Relaxed crystal structures

P3BrCl14 (I4/m), relaxed in r2SCAN+D4:
{"group": "I4/m", "cell": {"a": 8.741, "c": 12.101}, "sites": [["P", "2a", 0, 0, 0], ["P", "4d", 0, 0.5, 0.25], ["Br", "2b", 0, 0, 0.5], ["Cl", "4e", 0, 0, 0.177], ["Cl", "8h", 0.1086, 0.2223, 0], ["Cl", "16i", 0.0471, 0.3229, 0.343]]}

PCl3 (Pnma), relaxed in r2SCAN+D4:
{"group": "Pnma", "cell": {"a": 7.754, "b": 9.458, "c": 6.167}, "sites": [["P", "4c", 0.0369, 0.25, 0.0254], ["Cl", "4c", 0.0955, 0.25, 0.699], ["Cl", "8d", 0.187, 0.0839, 0.1319]]}

PCl4 (Cm), relaxed in r2SCAN+D4:
{"group": "Cm", "cell": {"a": 12.238, "b": 7.424, "c": 6.503, "beta": 109.61}, "sites": [["P", "2a", 0.001, 0, 0.04], ["P", "2a", 0.4139, 0, 0.5682], ["Cl", "4b", 0.0852, 0.2166, 0.228], ["Cl", "2a", 0.8498, 0, 0.1726], ["Cl", "2a", 0.1403, 0, 0.834], ["Cl", "2a", 0.3489, 0, 0.2521], ["Cl", "2a", 0.5832, 0, 0.6876], ["Cl", "4b", 0.3593, 0.214, 0.6792]]}

P2BrCl7 (Cm), relaxed in r2SCAN+D4:
{"group": "Cm", "cell": {"a": 11.182, "b": 8.875, "c": 6.623, "beta": 111.83}, "sites": [["P", "2a", 0.001, 0, 0.04], ["P", "2a", 0.5201, 0, 0.497], ["Cl", "4b", 0.1102, 0.1777, 0.2087], ["Cl", "2a", 0.8571, 0, 0.1676], ["Cl", "2a", 0.2117, 0, 0.774], ["Br", "2a", 0.3829, 0, 0.146], ["Cl", "2a", 0.7091, 0, 0.5478], ["Cl", "4b", 0.4955, 0.1793, 0.6565]]}

PCl4 (Cm), relaxed in r2SCAN+D4:
{"group": "Cm", "cell": {"a": 11.311, "b": 8.51, "c": 8.365, "beta": 126.83}, "sites": [["P", "2a", 0.001, 0, 0.04], ["P", "2a", 0.6008, 0, 0.4817], ["Cl", "4b", 0.1422, 0.1863, 0.1929], ["Cl", "2a", 0.8931, 0, 0.1749], ["Cl", "2a", 0.1311, 0, 0.8051], ["Cl", "2a", 0.426, 0, 0.2005], ["Cl", "2a", 0.7871, 0, 0.5105], ["Cl", "4b", 0.6014, 0.1915, 0.6156]]}

CH3PCl3 (P1), relaxed in r2SCAN+D4:
{"group": "P1", "cell": {"a": 7.182, "b": 7.29, "c": 7.66, "alpha": 115.69, "beta": 114.81, "gamma": 76.76}, "sites": [["P", "1a", 0.009, 0.009, 0.03], ["P", "1a", 0.569, 0.5825, 0.4877], ["Cl", "1a", 0.9686, 0.3104, 0.2217], ["Cl", "1a", 0.3184, 0.9481, 0.1847], ["Cl", "1a", 0.8969, 0.877, 0.1905], ["Cl", "1a", 0.0977, 0.1207, 0.813], ["Cl", "1a", 0.4138, 0.4222, 0.1942], ["Cl", "1a", 0.7536, 0.7575, 0.5022], ["C", "1a", 0.3937, 0.742, 0.6065], ["C", "1a", 0.7203, 0.4133, 0.6116], ["H", "1a", 0.3014, 0.8416, 0.5246], ["H", "1a", 0.8246, 0.3165, 0.5333], ["H", "1a", 0.4793, 0.8319, 0.7689], ["H", "1a", 0.8069, 0.5017, 0.7743], ["H", "1a", 0.2924, 0.6453, 0.5984], ["H", "1a", 0.6171, 0.3177, 0.6024]]}

CH3PCl3 (Cm), relaxed in r2SCAN+D4:
{"group": "Cm", "cell": {"a": 10.623, "b": 8.564, "c": 8.633, "beta": 121.07}, "sites": [["P", "2a", 0.012, 0, 0.03], ["P", "2a", 0.6526, 0, 0.5353], ["Cl", "4b", 0.139, 0.189, 0.1806], ["Cl", "2a", 0.8745, 0, 0.1514], ["Cl", "2a", 0.1712, 0, 0.8759], ["Cl", "4b", 0.6603, 0.1887, 0.6733], ["C", "2a", 0.4824, 0, 0.3276], ["C", "2a", 0.8077, 0, 0.5101], ["H", "2a", 0.3935, 0, 0.3553], ["H", "4b", 0.4747, 0.1043, 0.2506], ["H", "2a", 0.9102, 0, 0.6417], ["H", "4b", 0.8032, 0.1038, 0.4344]]}

CH3PCl3 (P1), relaxed in r2SCAN+D4:
{"group": "P1", "cell": {"a": 6.314, "b": 6.144, "c": 8.227, "alpha": 100.04, "beta": 105.64, "gamma": 92.13}, "sites": [["P", "1a", 0.009, 0.015, 0.031], ["P", "1a", 0.4394, 0.63, 0.6246], ["Cl", "1a", 0.8518, 0.3046, 0.0337], ["Cl", "1a", 0.3347, 0.1437, 0.1472], ["Cl", "1a", 0.9447, 0.9397, 0.2626], ["Cl", "1a", 0.0679, 0.0679, 0.7191], ["Cl", "1a", 0.4758, 0.6969, 0.875], ["Cl", "1a", 0.6567, 0.4146, 0.5892], ["C", "1a", 0.169, 0.51, 0.5189], ["C", "1a", 0.5052, 0.8733, 0.5562], ["H", "1a", 0.1345, 0.3642, 0.5708], ["H", "1a", 0.4777, 0.8337, 0.4171], ["H", "1a", 0.1521, 0.4651, 0.3815], ["H", "1a", 0.6777, 0.9358, 0.6199], ["H", "1a", 0.3904, -0.0086, 0.5883], ["H", "1a", 1.0616, 0.6399, 0.5436]]}

PH2Cl2 (P1), relaxed in r2SCAN+D4:
{"group": "P1", "cell": {"a": 5.52, "b": 7.436, "c": 6.171, "alpha": 78.67, "beta": 61.33, "gamma": 60.76}, "sites": [["P", "1a", 0.033, 0.091, 0.003], ["P", "1a", 0.1225, 0.6009, 0.1839], ["Cl", "1a", 0.4829, 0.0066, -0.0767], ["Cl", "1a", 0.9452, 0.3484, 0.7918], ["Cl", "1a", 0.7901, 0.2438, 0.346], ["Cl", "1a", 0.3135, 0.7847, 0.566], ["H", "1a", 0.2324, 0.6734, 0.2974], ["H", "1a", 0.7911, 0.6808, 0.326], ["H", "1a", 0.2149, 0.6496, -0.0708], ["H", "1a", 0.2567, 0.3864, 0.1972]]}

CH3PCl3 (P1), relaxed in r2SCAN+D4:
{"group": "P1", "cell": {"a": 6.1, "b": 5.851, "c": 8.496, "alpha": 87.79, "beta": 98.02, "gamma": 94.76}, "sites": [["P", "1a", 0.009, 0.015, 0.031], ["P", "1a", 0.4868, 0.6148, 0.5751], ["Cl", "1a", 0.9657, 0.3648, 0.0122], ["Cl", "1a", 0.353, 0.0216, 0.0832], ["Cl", "1a", 0.9475, 0.9746, 0.2772], ["Cl", "1a", 0.0643, 0.0274, 0.72], ["Cl", "1a", 0.2619, 0.4667, 0.4121], ["Cl", "1a", 0.7655, 0.469, 0.5658], ["C", "1a", 0.4054, 0.5571, 0.7651], ["C", "1a", 0.5211, 0.9099, 0.5293], ["H", "1a", 0.2642, 0.6585, 0.7721], ["H", "1a", 0.5444, 0.6138, 0.8538], ["H", "1a", 0.3581, 0.3743, 0.7802], ["H", "1a", 0.5462, 0.9373, 0.4055], ["H", "1a", 0.6685, 0.979, 0.6071], ["H", "1a", 0.3702, 0.9835, 0.5535]]}

CH3PCl3 (P1), relaxed in r2SCAN+D4:
{"group": "P1", "cell": {"a": 6.055, "b": 6.353, "c": 8, "alpha": 97.82, "beta": 97.26, "gamma": 90.94}, "sites": [["P", "1a", 0.009, 0.015, 0.031], ["P", "1a", 0.4665, 0.5268, 0.6338], ["Cl", "1a", 0.9168, 0.3316, 0.0512], ["Cl", "1a", 0.3426, 0.0561, 0.1298], ["Cl", "1a", 0.8944, 0.9475, 0.2631], ["Cl", "1a", 0.1367, 0.043, 0.713], ["Cl", "1a", 0.6805, 0.7642, 0.6284], ["Cl", "1a", 0.6402, 0.2699, 0.5904], ["C", "1a", 0.3807, 0.55, 0.8381], ["C", "1a", 0.2388, 0.5246, 0.4715], ["H", "1a", 0.2858, 0.695, 0.8501], ["H", "1a", 0.5253, 0.5623, 0.9351], ["H", "1a", 0.2774, 0.4082, 0.8419], ["H", "1a", 0.1533, 0.6737, 0.4974], ["H", "1a", 0.298, 0.5115, 0.3477], ["H", "1a", 0.1312, 0.3869, 0.478]]}

CH3PCl3 (P1), relaxed in r2SCAN:
{"group": "P1", "cell": {"a": 6.152, "b": 6.083, "c": 8.695, "alpha": 88.81, "beta": 98.42, "gamma": 94.16}, "sites": [["P", "1a", 0.009, 0.015, 0.031], ["P", "1a", 0.4667, 0.5965, 0.5825], ["Cl", "1a", 0.9623, 0.3502, 0.0172], ["Cl", "1a", 0.3497, 0.0226, 0.0821], ["Cl", "1a", 0.9459, 0.9687, 0.2668], ["Cl", "1a", 0.0656, 0.0339, 0.7128], ["Cl", "1a", 0.2419, 0.4627, 0.4181], ["Cl", "1a", 0.7333, 0.4305, 0.5874], ["C", "1a", 0.3713, 0.56, 0.7638], ["C", "1a", 0.5247, 0.8749, 0.5338], ["H", "1a", 0.239, 0.6713, 0.7643], ["H", "1a", 0.5075, 0.6069, 0.8549], ["H", "1a", 0.3113, 0.3879, 0.7771], ["H", "1a", 0.553, 0.889, 0.4131], ["H", "1a", 0.6738, 0.9362, 0.6103], ["H", "1a", 0.3813, 0.9622, 0.5528]]}
